Relaxed point defects in SrBa6O7 (R-3)

Each is one defect in a periodic cell, named by the atoms that it adds and removes. Nearby atoms may have rearranged, and its site needn't be the most stable one. Unless it was free, the lattice is the bulk crystal's, which may come from another functional.

Ba in place of one O atom (Ba25O27Sr4, charge +2, atomic moments summing to 0.8 μB), relaxed in r2SCAN:
56
Lattice="-5.1361 -8.896 0 5.1361 -8.896 0 0 -5.9307 12.6843" pbc="T T T"
Ba 1.521 -10.011 0.008
Ba -0.779 -3.832 0.046
Ba -1.585 -7.653 0.055
Ba -0.504 -16.55 1.104
O 3.841 -10.18 1.396
O -3.367 -9.103 1.414
O 0.036 -11.751 1.604
O 1.39 -4.229 1.632
O 0.735 -7.909 1.673
O -2.11 -5.493 1.666
Ba -4.506 -10.91 3.086
Ba 2.145 -12.315 3.233
Ba -0.78 -9.72 3.201
Sr 0.04 -5.857 3.196
Ba -1.596 -13.365 3.346
Ba 1.716 -16.001 3.411
Ba 2.636 -8.559 3.479
O -0.054 -17.715 4.658
O -1.334 -7.528 4.721
O 2.104 -6.301 4.748
O -0.711 -3.84 4.707
O 0.726 -13.847 4.815
O -2.144 -11.348 4.857
O 1.304 -10.216 4.857
Ba -0.699 -15.642 6.295
Ba 2.971 -14.341 6.393
Ba -3.708 -13.108 6.353
Sr -0.009 -11.855 6.363
Ba 3.678 -10.613 6.392
Ba -3.002 -9.359 6.37
Ba 0.661 -8.03 6.413
O 2.119 -12.354 7.821
O -2.079 -17.365 7.929
O -1.396 -13.502 7.91
O -0.786 -9.827 7.897
O 0.692 -19.807 8.013
O 1.412 -16.145 8.001
O 0.019 -5.921 8.042
Ba -2.776 -15.305 9.354
Ba 1.539 -10.266 9.379
Ba -1.548 -7.734 9.408
Sr -0.005 -17.782 9.488
Ba 0.725 -13.996 9.474
Ba -2.199 -11.46 9.479
Ba 4.435 -12.707 9.63
O 0.838 -8.436 10.905
O -1.361 -19.4 11.074
O 2.131 -18.12 11.064
O -0.734 -15.714 11.05
O -0.106 -11.859 11.126
O 3.25 -14.312 11.434
O -3.878 -13.254 11.37
Sr 0.31 -6.574 11.965
Ba 0.847 -19.68 12.588
Ba -2.074 -17.457 12.648
Ba 1.911 -12.144 12.612

Ba in place of one O atom (Ba25O27Sr4, charge +4), relaxed in r2SCAN:
56
Lattice="-5.1361 -8.896 0 5.1361 -8.896 0 0 -5.9307 12.6843" pbc="T T T"
Ba 1.464 -10.06 0.007
Ba -1.46 -7.578 0.044
Ba -0.713 -3.723 0.043
O -3.45 -9.062 1.302
Ba -0.706 -17.212 1.602
O -0.027 -11.833 1.597
O 3.623 -10.561 1.63
O -2.129 -5.486 1.639
O 0.882 -7.917 1.654
O 1.46 -4.245 1.667
Ba 2.175 -12.238 3.204
Ba -4.436 -11.057 3.216
Ba -0.847 -9.819 3.225
Sr 0.052 -5.792 3.185
Ba -1.498 -13.461 3.303
Ba 1.84 -15.937 3.374
Ba 2.238 -8.462 3.776
O -0.269 -17.515 4.192
O -1.241 -7.576 4.668
O -0.69 -3.846 4.707
O 0.751 -13.939 4.781
O -2.181 -11.485 4.771
O 2.076 -6.17 4.776
O 1.143 -10.33 4.925
Ba -0.65 -15.694 6.236
Ba 2.976 -14.336 6.393
Ba -3.689 -13.131 6.409
Sr -0.012 -11.911 6.364
Ba 3.618 -10.62 6.374
Ba -2.951 -9.374 6.425
Ba 0.555 -8.004 6.58
O -2.092 -17.398 7.844
O 2.158 -12.289 7.816
O 1.431 -16.181 7.946
O -1.318 -13.527 7.859
O -0.846 -9.741 7.874
O 0.664 -19.767 7.952
O -0.035 -5.922 8.145
Ba -2.669 -15.291 9.253
Ba 0.74 -13.984 9.44
Ba 1.497 -10.179 9.434
Sr 0.003 -17.798 9.494
Ba 4.423 -12.596 9.548
Ba -2.149 -11.434 9.51
Ba -1.584 -7.659 9.555
O 0.771 -8.252 10.942
O -0.731 -15.698 11.03
O -3.569 -13.023 11.04
O -1.406 -19.378 11.094
O 2.081 -18.195 11.093
O 0.038 -11.902 11.116
O 3.342 -14.324 11.551
Sr -4.619 -15.001 11.744
Ba 0.836 -19.763 12.576
Ba -2.14 -17.38 12.633
Ba 2.036 -12.142 12.596

Ba in place of one O atom (Ba25O27Sr4, charge -2), loosely relaxed in r2SCAN:
56
Lattice="-5.1361 -8.896 0 5.1361 -8.896 0 0 -5.9307 12.6843" pbc="T T T"
Sr 5.128 -8.909 0.048
O -0.713 -15.735 1.429
O 3.681 -10.563 1.405
O -2.996 -9.32 1.428
O 0.003 -11.859 1.563
O 0.633 -7.976 1.576
O -2.11 -5.461 1.583
O 1.441 -4.358 1.581
Ba 1.606 -15.957 2.988
Ba -4.347 -11.205 3.012
Ba 2.73 -8.422 3.002
Ba -1.401 -13.638 3.229
Ba 2.23 -12.177 3.233
Ba -0.847 -9.768 3.226
Sr -0.005 -5.936 3.173
O -1.293 -7.548 4.656
O 2.02 -6.234 4.668
O -0.766 -4.021 4.677
Ba -0.002 -17.812 4.773
O 0.752 -13.788 4.825
O -2.036 -11.572 4.835
O 1.277 -10.259 4.849
Ba 2.89 -14.523 6.277
Ba -3.748 -13.062 6.275
Sr -0.012 -11.875 6.33
Ba 0.83 -8.04 6.278
Ba -0.805 -15.495 6.492
Ba 3.52 -10.743 6.51
Ba -2.746 -9.385 6.497
O -1.457 -13.45 7.926
O 2.099 -12.336 7.92
O -0.651 -9.832 7.928
O -0.014 -5.945 7.939
O 0.699 -19.865 8.074
O -2.156 -17.384 8.077
O 1.439 -16.144 8.1
Sr -0.008 -17.798 9.455
Ba -2.965 -15.261 9.54
Ba 0.735 -13.995 9.511
Ba 4.408 -12.741 9.543
Ba -2.217 -11.45 9.518
Ba 1.459 -10.165 9.521
Ba -1.463 -7.613 9.543
O -1.422 -19.446 11.029
O 2.116 -18.2 11.03
O -0.731 -15.75 11.03
O -0.006 -11.869 11.095
O 3.005 -14.431 11.159
O -3.733 -13.187 11.159
O 0.72 -7.988 11.157
Ba 0.712 -19.894 12.645
Ba 1.451 -16.117 12.646
Ba -2.186 -17.372 12.651
Ba -1.477 -13.571 12.667
Ba 2.203 -12.291 12.674
Ba -0.745 -9.74 12.674

Ba in place of one O atom (Ba25O27Sr4, charge +3, atomic moments summing to 0.3 μB), loosely relaxed in r2SCAN:
56
Lattice="-5.1361 -8.896 0 5.1361 -8.896 0 0 -5.9307 12.6843" pbc="T T T"
Ba -1.518 -7.569 0.002
Ba -0.725 -3.751 0.004
O 3.64 -10.563 1.522
O -3.009 -9.283 1.477
O -0.02 -11.833 1.586
O 0.677 -7.936 1.612
O -2.123 -5.454 1.625
O 1.447 -4.305 1.633
Ba -0.12 -17.563 2.101
Ba -0.931 -9.77 3.15
Sr 0.035 -5.863 3.139
Ba -1.397 -13.504 3.25
Ba 2.183 -12.107 3.18
Ba -4.328 -11.409 3.356
Ba 1.936 -15.646 3.515
Ba 2.246 -8.391 3.546
O -0.042 -17.7 4.547
O -1.186 -7.561 4.673
O 2.084 -6.181 4.703
O -0.789 -3.974 4.675
O 0.742 -13.823 4.846
O -2.151 -11.505 4.809
O 1.278 -10.231 4.908
Ba -0.693 -15.637 6.318
Ba 3.631 -10.518 6.345
Ba -2.987 -9.35 6.339
Ba -3.648 -13.177 6.445
Sr -0.022 -11.837 6.36
Ba 2.975 -14.259 6.482
Ba 0.597 -8.024 6.517
O 2.147 -12.206 7.84
O -0.8 -9.79 7.848
O 0.694 -19.772 7.91
O -2.092 -17.369 7.902
O 1.396 -16.16 7.893
O -1.407 -13.503 7.852
O -0.022 -5.9 8.069
Ba -2.774 -15.274 9.4
Ba -1.621 -7.688 9.439
Sr -0.018 -17.756 9.48
Ba 0.731 -13.951 9.479
Ba 4.39 -12.53 9.468
Ba -2.193 -11.422 9.485
Ba 1.458 -10.146 9.467
O 2.096 -18.188 11.038
O -0.697 -15.731 11.011
O 0.728 -8.063 10.974
O -1.422 -19.385 11.057
O 3 -14.374 11.095
O -3.694 -13.123 11.056
O 0.019 -11.848 11.103
Sr 0.075 -6.001 11.823
Ba 0.78 -19.757 12.589
Ba -2.2 -17.343 12.621
Ba 2.106 -12.224 12.622
Ba 1.439 -16.003 12.65

Ba in place of one O atom (Ba25O27Sr4, charge -1, atomic moments summing to 0.6 μB), loosely relaxed in r2SCAN:
56
Lattice="-5.1361 -8.896 0 5.1361 -8.896 0 0 -5.9307 12.6843" pbc="T T T"
Sr -0.005 -17.791 0.047
O -3.012 -9.316 1.438
O -0.717 -15.735 1.459
O 3.722 -10.526 1.464
O 0.009 -11.856 1.561
O 0.638 -7.98 1.583
O -2.093 -5.46 1.594
O 1.437 -4.352 1.585
Ba 1.634 -15.944 2.996
Ba -4.335 -11.241 2.99
Ba 2.693 -8.422 2.996
Ba -1.389 -13.628 3.208
Ba 2.232 -12.176 3.232
Ba -0.849 -9.77 3.217
Sr -0.004 -5.935 3.172
O -1.279 -7.547 4.655
O 2.095 -6.276 4.664
O -0.743 -4.023 4.679
Ba -0.026 -17.815 4.751
O 0.728 -13.783 4.826
O -2.11 -11.531 4.84
O 1.265 -10.26 4.85
Ba 2.888 -14.528 6.272
Ba -3.76 -13.075 6.296
Sr -0.012 -11.873 6.332
Ba 0.834 -8.037 6.288
Ba -0.815 -15.458 6.517
Ba 3.493 -10.752 6.504
Ba -2.703 -9.384 6.513
O -1.455 -13.453 7.922
O 2.082 -12.34 7.905
O -0.649 -9.83 7.924
O -0.023 -5.95 7.942
O 0.702 -19.864 8.045
O 1.401 -16.178 8.042
O -2.139 -17.387 8.067
Sr -0.01 -17.808 9.457
Ba 0.745 -13.996 9.518
Ba 4.412 -12.729 9.543
Ba -2.228 -11.452 9.519
Ba 1.464 -10.163 9.523
Ba -2.969 -15.268 9.552
Ba -1.47 -7.604 9.551
O -1.419 -19.444 11.034
O 2.122 -18.203 11.036
O -0.715 -15.749 11.034
O -0.008 -11.87 11.095
O 2.998 -14.43 11.154
O -3.731 -13.19 11.155
O 0.701 -7.987 11.154
Ba 0.709 -19.905 12.646
Ba -2.183 -17.366 12.637
Ba 1.456 -16.135 12.638
Ba -1.478 -13.575 12.67
Ba 2.212 -12.283 12.671
Ba -0.757 -9.739 12.666

Sr in place of one O atom (Ba24O27Sr5, charge +2), relaxed in r2SCAN:
56
Lattice="-5.1361 -8.896 0 5.1361 -8.896 0 0 -5.9307 12.6843" pbc="T T T"
Ba 0.74 -13.968 0.003
Ba -2.201 -11.454 0.005
Ba 1.45 -10.164 0.006
Ba -1.51 -7.613 0.034
Ba 2.224 -6.394 0.04
Ba -0.705 -3.778 0.046
O 3.694 -10.52 1.508
O -3.016 -9.336 1.497
O -0.689 -15.76 1.601
O -0.004 -11.862 1.635
O 0.598 -7.994 1.627
O -2.053 -5.456 1.614
O 1.461 -4.376 1.601
Sr 0.014 -17.837 2.316
Ba -1.312 -13.663 3.232
Ba 2.251 -12.057 3.237
Ba -0.93 -9.779 3.229
Sr -0.023 -5.93 3.175
Ba 1.822 -15.613 3.384
Ba -4.167 -11.618 3.443
Ba 2.352 -8.322 3.389
O -1.294 -7.525 4.703
O 2.042 -6.188 4.693
O -0.78 -4 4.715
O 0.775 -13.833 4.893
O -2.086 -11.546 4.91
O 1.316 -10.178 4.873
Sr 0.007 -11.852 6.38
Ba -0.674 -15.613 6.465
Ba 2.982 -14.338 6.471
Ba -3.62 -13.214 6.497
Ba 3.611 -10.58 6.467
Ba -2.916 -9.391 6.463
Ba 0.656 -8.055 6.47
O -1.406 -13.533 7.896
O 2.123 -12.239 7.871
O -0.725 -9.813 7.882
O 0.694 -19.809 7.956
O -2.089 -17.378 7.951
O 1.4 -16.191 7.958
O -0.006 -5.939 8.031
Ba -2.841 -15.305 9.505
Ba 4.401 -12.611 9.506
Ba -1.554 -7.682 9.513
Sr 0 -17.793 9.563
Ba 0.746 -13.972 9.553
Ba -2.191 -11.449 9.556
Ba 1.456 -10.169 9.552
O -1.414 -19.429 11.077
O 2.095 -18.227 11.067
O -0.688 -15.769 11.052
O 3.005 -14.417 11.073
O -3.726 -13.175 11.074
O 0.011 -11.868 11.111
O 0.716 -7.985 11.071
Sr 0.002 -5.937 12.124

Sr in place of one O atom (Ba24O27Sr5, charge +4), relaxed in r2SCAN:
56
Lattice="-5.1361 -8.896 0 5.1361 -8.896 0 0 -5.9307 12.6843" pbc="T T T"
Ba -1.487 -7.566 0.016
Ba -0.734 -3.733 0.023
O -3.696 -8.936 1.305
Sr 4.085 -8.532 1.417
O -0.038 -11.844 1.572
O 3.57 -10.68 1.636
O -2.069 -5.506 1.617
O 1.458 -4.246 1.643
O 1.276 -7.947 1.708
Ba 2.191 -12.299 3.207
Ba -4.437 -10.98 3.153
Sr 0.067 -5.805 3.185
Ba 1.708 -16.001 3.271
Ba -1.519 -13.443 3.299
Ba -0.73 -9.802 3.265
Ba 2.447 -8.444 3.903
O -0.173 -17.609 4.355
O -1.33 -7.585 4.622
O -0.673 -3.852 4.704
O 0.706 -13.923 4.792
O -2.141 -11.441 4.762
O 2.063 -6.151 4.817
O 1.179 -10.314 4.929
Ba -0.627 -15.659 6.28
Ba 2.959 -14.343 6.345
Ba -3.684 -13.09 6.376
Sr -0.006 -11.896 6.359
Ba 3.645 -10.638 6.392
Ba -2.987 -9.35 6.391
Ba 0.532 -7.971 6.541
O -2.124 -17.395 7.821
O 2.167 -12.319 7.849
O -1.306 -13.505 7.868
O -0.83 -9.698 7.874
O 0.649 -19.772 7.989
O 1.432 -16.169 7.98
O -0.041 -5.91 8.13
Ba -2.686 -15.285 9.228
Ba 0.727 -13.968 9.443
Ba 1.485 -10.152 9.406
Sr 0.001 -17.792 9.489
Ba 4.422 -12.616 9.547
Ba -2.151 -11.404 9.473
Ba -1.564 -7.65 9.559
O 0.787 -8.24 10.949
O -3.494 -13.006 11.013
O -1.384 -19.367 11.087
O 2.052 -18.187 11.099
O -0.781 -15.68 11.061
O -0.003 -11.925 11.115
O 3.432 -14.315 11.72
Sr -4.542 -14.961 11.768
Ba 0.832 -19.805 12.578
Ba -2.157 -17.406 12.617
Ba 2.029 -12.11 12.577
Ba 1.39 -16.041 12.682

Sr in place of one O atom (Ba24O27Sr5, charge -2), loosely relaxed in r2SCAN:
56
Lattice="-5.1361 -8.896 0 5.1361 -8.896 0 0 -5.9307 12.6843" pbc="T T T"
Sr 0.005 -17.795 0.034
Ba -1.468 -7.633 0.002
Ba 2.216 -6.352 0.012
Ba -0.734 -3.803 0.013
O -0.698 -15.739 1.444
O 3.703 -10.545 1.42
O -2.996 -9.305 1.445
O 0.013 -11.855 1.557
O 0.688 -7.975 1.605
O -2.125 -5.497 1.614
O 1.433 -4.309 1.61
Ba 1.57 -16 3.04
Ba -4.362 -11.132 3.06
Ba 2.81 -8.427 3.05
Ba -1.412 -13.614 3.224
Ba 2.236 -12.199 3.226
Ba -0.808 -9.752 3.223
Sr 0.01 -5.928 3.181
Sr 0.019 -17.804 4.745
O -1.307 -7.54 4.662
O 2.045 -6.248 4.672
O -0.741 -3.993 4.683
O 0.749 -13.802 4.816
O -2.036 -11.544 4.827
O 1.315 -10.253 4.838
Ba 2.907 -14.49 6.274
Ba -3.715 -13.075 6.277
Sr 0.001 -11.867 6.318
Ba 0.818 -8.042 6.275
Ba -0.769 -15.554 6.442
Ba -2.804 -9.364 6.448
Ba 3.571 -10.687 6.463
O -1.426 -13.479 7.892
O 2.134 -12.297 7.887
O -0.683 -9.818 7.892
O -0.004 -5.939 7.942
O 0.707 -19.846 8.054
O -2.134 -17.382 8.057
O 1.442 -16.145 8.077
Sr 0.004 -17.791 9.465
Ba -2.94 -15.259 9.525
Ba 0.742 -13.991 9.486
Ba 4.419 -12.72 9.53
Ba -2.208 -11.438 9.493
Ba 1.474 -10.161 9.496
Ba -1.463 -7.618 9.528
O -1.421 -19.435 11.033
O 2.131 -18.205 11.034
O -0.711 -15.734 11.033
O -3.708 -13.184 11.15
O 0.004 -11.863 11.093
O 3.011 -14.412 11.151
O 0.72 -7.988 11.151
Ba 0.726 -19.899 12.652
Ba -2.186 -17.359 12.66
Ba 1.471 -16.105 12.656

Sr in place of one O atom (Ba24O27Sr5, charge +3, atomic moments summing to 0.3 μB), relaxed in r2SCAN:
56
Lattice="-5.1361 -8.896 0 5.1361 -8.896 0 0 -5.9307 12.6843" pbc="T T T"
Ba -1.542 -7.569 0.005
Ba -0.724 -3.742 0.004
O 3.722 -10.455 1.522
O -3.104 -9.248 1.482
O -0.017 -11.839 1.579
O 0.65 -7.943 1.622
O -2.119 -5.425 1.62
O 1.454 -4.324 1.627
Sr -0.068 -17.644 2.22
Ba -0.929 -9.758 3.144
Ba -1.386 -13.521 3.244
Ba 2.202 -12.101 3.165
Sr 0.028 -5.884 3.15
Ba -4.305 -11.428 3.347
Ba 1.888 -15.665 3.457
Ba 2.326 -8.404 3.481
O -0.029 -17.711 4.525
O -1.251 -7.55 4.673
O 2.08 -6.209 4.678
O -0.779 -3.956 4.671
O 0.753 -13.819 4.814
O -2.136 -11.516 4.787
O 1.275 -10.204 4.853
Ba -0.697 -15.645 6.322
Sr -0.011 -11.832 6.344
Ba -2.987 -9.345 6.346
Ba -3.64 -13.183 6.433
Ba 3.636 -10.525 6.356
Ba 2.965 -14.266 6.458
Ba 0.607 -8.03 6.479
O -1.402 -13.501 7.841
O 2.136 -12.196 7.831
O -0.794 -9.797 7.839
O 0.69 -19.779 7.914
O -2.095 -17.367 7.909
O 1.389 -16.16 7.902
O -0.022 -5.901 8.004
Ba -2.816 -15.263 9.421
Ba -1.596 -7.665 9.444
Sr -0.015 -17.754 9.478
Ba 0.721 -13.952 9.476
Ba 4.39 -12.569 9.487
Ba -2.197 -11.418 9.482
Ba 1.459 -10.14 9.471
O -0.694 -15.729 11.022
O 0.717 -8.013 10.994
O -1.435 -19.383 11.069
O 2.104 -18.199 11.059
O 3.016 -14.388 11.081
O -3.724 -13.159 11.061
O 0.015 -11.842 11.119
Sr 0.056 -6.007 12.008
Ba 0.77 -19.773 12.584
Ba -2.199 -17.334 12.629
Ba 2.105 -12.238 12.619
Ba 1.455 -15.994 12.65

Sr in place of one O atom (Ba24O27Sr5, charge -1, atomic moments summing to 0.5 μB), loosely relaxed in r2SCAN:
56
Lattice="-5.1361 -8.896 0 5.1361 -8.896 0 0 -5.9307 12.6843" pbc="T T T"
Sr 0.004 -17.786 0.033
Ba -1.462 -7.635 0
Ba 2.221 -6.346 0.002
O -0.704 -15.74 1.474
O 3.738 -10.519 1.473
O -3.011 -9.3 1.452
O 0.02 -11.848 1.554
O 0.698 -7.978 1.616
O -2.109 -5.496 1.621
O 1.424 -4.302 1.615
Ba 1.609 -15.979 3.039
Ba -4.34 -11.177 3.03
Ba 2.761 -8.427 3.035
Ba -1.401 -13.604 3.205
Ba 2.238 -12.198 3.227
Ba -0.815 -9.755 3.214
Sr 0.005 -5.928 3.182
O -1.292 -7.538 4.663
O 2.106 -6.281 4.666
O -0.719 -3.996 4.683
Sr -0.009 -17.803 4.76
O 0.728 -13.797 4.815
O -2.098 -11.512 4.833
O 1.301 -10.255 4.838
Ba 2.906 -14.492 6.272
Ba -3.726 -13.085 6.294
Sr 0.002 -11.866 6.317
Ba 0.822 -8.038 6.286
Ba -0.785 -15.511 6.468
Ba 3.542 -10.706 6.457
Ba -2.751 -9.365 6.464
O -1.417 -13.492 7.884
O 2.121 -12.291 7.874
O -0.689 -9.816 7.884
O -0.012 -5.943 7.945
O 0.713 -19.845 8.026
O -2.117 -17.389 8.046
O 1.406 -16.171 8.028
Sr 0.003 -17.799 9.467
Ba -2.946 -15.265 9.537
Ba 0.755 -13.985 9.501
Ba 4.423 -12.712 9.532
Ba -2.212 -11.447 9.498
Ba 1.471 -10.157 9.503
Ba -1.465 -7.607 9.541
O -1.423 -19.435 11.036
O 2.139 -18.211 11.038
O -0.697 -15.732 11.036
O 3.004 -14.408 11.145
O -3.704 -13.185 11.148
O 0.003 -11.863 11.093
O 0.706 -7.99 11.146
Ba -2.183 -17.355 12.646
Ba 1.475 -16.117 12.643
Ba 0.723 -19.908 12.653
Ba -0.744 -9.736 12.679
